Relaxed structures: AlN

In AlN, a fraction x of the Al atoms was replaced by Sc. Every composition used one cell of 8 atoms with 4 of these sites, and the atoms and the lattice relaxed.

AlN (F-43m), relaxed in HSE06 (our DFT code):
{"group": "F-43m", "cell": {"a": 4.365}, "sites": [["Al", "4a", 0, 0, 0], ["N", "4d", 0.25, 0.25, 0.75]]}

AlN (F-43m), relaxed in optB86b-vdW (VASP):
{"group": "F-43m", "cell": {"a": 4.389}, "sites": [["Al", "4a", 0, 0, 0], ["N", "4d", 0.25, 0.25, 0.75]]}

AlN (F-43m), relaxed in r2SCAN+rVV10 (our DFT code):
{"group": "F-43m", "cell": {"a": 4.365}, "sites": [["Al", "4a", 0, 0, 0], ["N", "4d", 0.25, 0.25, 0.75]]}

AlN (F-43m), relaxed in r2SCAN0 (VASP):
{"group": "F-43m", "cell": {"a": 4.345}, "sites": [["Al", "4a", 0, 0, 0], ["N", "4d", 0.25, 0.25, 0.75]]}

ScAl3N4 (P-43m), relaxed in HSE06 (our DFT code):
{"group": "P-43m", "cell": {"a": 4.495}, "sites": [["Al", "3c", 0, 0.5, 0.5], ["N", "4e", 0.263, 0.263, 0.737], ["Sc", "1a", 0, 0, 0]]}

ScAl3N4 (P-43m), relaxed in optB86b-vdW (VASP):
{"group": "P-43m", "cell": {"a": 4.514}, "sites": [["Al", "3c", 0, 0.5, 0.5], ["N", "4e", 0.263, 0.263, 0.737], ["Sc", "1a", 0, 0, 0]]}

ScAl3N4 (P-43m), relaxed in r2SCAN+rVV10 (our DFT code):
{"group": "P-43m", "cell": {"a": 4.493}, "sites": [["Al", "3c", 0, 0.5, 0.5], ["N", "4e", 0.2633, 0.2633, 0.7367], ["Sc", "1a", 0, 0, 0]]}

ScAl3N4 (P-43m), relaxed in r2SCAN0 (VASP):
{"group": "P-43m", "cell": {"a": 4.481}, "sites": [["Al", "3c", 0, 0.5, 0.5], ["N", "4e", 0.2638, 0.2638, 0.7362], ["Sc", "1a", 0, 0, 0]]}

ScAlN2 (P-4m2), relaxed in HSE06 (our DFT code):
{"group": "P-4m2", "cell": {"a": 3.257, "c": 4.648}, "sites": [["Al", "1c", 0.5, 0.5, 0.5], ["N", "2g", 0, 0.5, 0.276], ["Sc", "1a", 0, 0, 0]]}

ScAlN2 (P-4m2), relaxed in optB86b-vdW (VASP):
{"group": "P-4m2", "cell": {"a": 3.265, "c": 4.666}, "sites": [["Al", "1c", 0.5, 0.5, 0.5], ["N", "2g", 0, 0.5, 0.2761], ["Sc", "1a", 0, 0, 0]]}

ScAlN2 (P-4m2), relaxed in r2SCAN+rVV10 (our DFT code):
{"group": "P-4m2", "cell": {"a": 3.253, "c": 4.649}, "sites": [["Al", "1c", 0.5, 0.5, 0.5], ["N", "2g", 0, 0.5, 0.2769], ["Sc", "1a", 0, 0, 0]]}

ScAlN2 (P-4m2), relaxed in r2SCAN0 (VASP):
{"group": "P-4m2", "cell": {"a": 3.25, "c": 4.642}, "sites": [["Al", "1c", 0.5, 0.5, 0.5], ["N", "2g", 0, 0.5, 0.2778], ["Sc", "1a", 0, 0, 0]]}

Sc3AlN4 (P-43m), relaxed in HSE06 (our DFT code):
{"group": "P-43m", "cell": {"a": 4.742}, "sites": [["Al", "1a", 0, 0, 0], ["N", "4e", 0.2368, 0.2368, 0.7632], ["Sc", "3c", 0, 0.5, 0.5]]}

Sc3AlN4 (P-43m), relaxed in optB86b-vdW (VASP):
{"group": "P-43m", "cell": {"a": 4.752}, "sites": [["Al", "1a", 0, 0, 0], ["N", "4e", 0.2367, 0.2367, 0.7633], ["Sc", "3c", 0, 0.5, 0.5]]}

Sc3AlN4 (P-43m), relaxed in r2SCAN+rVV10 (our DFT code):
{"group": "P-43m", "cell": {"a": 4.74}, "sites": [["Al", "1a", 0, 0, 0], ["N", "4e", 0.2363, 0.2363, 0.7637], ["Sc", "3c", 0, 0.5, 0.5]]}

Sc3AlN4 (P-43m), relaxed in r2SCAN0 (VASP):
{"group": "P-43m", "cell": {"a": 4.742}, "sites": [["Al", "1a", 0, 0, 0], ["N", "4e", 0.2359, 0.2359, 0.7641], ["Sc", "3c", 0, 0.5, 0.5]]}

Sc3AlN4 (P-43m), relaxed in LDA (CP2K):
{"group": "P-43m", "cell": {"a": 4.69}, "sites": [["Al", "1a", 0, 0, 0], ["N", "4e", 0.2372, 0.2372, 0.7628], ["Sc", "3c", 0, 0.5, 0.5]]}

ScN (F-43m), relaxed in HSE06 (our DFT code):
{"group": "F-43m", "cell": {"a": 4.864}, "sites": [["N", "4d", 0.25, 0.25, 0.75], ["Sc", "4a", 0, 0, 0]]}

ScN (F-43m), relaxed in optB86b-vdW (VASP):
{"group": "F-43m", "cell": {"a": 4.869}, "sites": [["N", "4d", 0.25, 0.25, 0.75], ["Sc", "4a", 0, 0, 0]]}

ScN (F-43m), relaxed in r2SCAN+rVV10 (our DFT code):
{"group": "F-43m", "cell": {"a": 4.863}, "sites": [["N", "4d", 0.25, 0.25, 0.75], ["Sc", "4a", 0, 0, 0]]}

ScN (F-43m), relaxed in r2SCAN0 (VASP):
{"group": "F-43m", "cell": {"a": 4.871}, "sites": [["N", "4d", 0.25, 0.25, 0.75], ["Sc", "4a", 0, 0, 0]]}
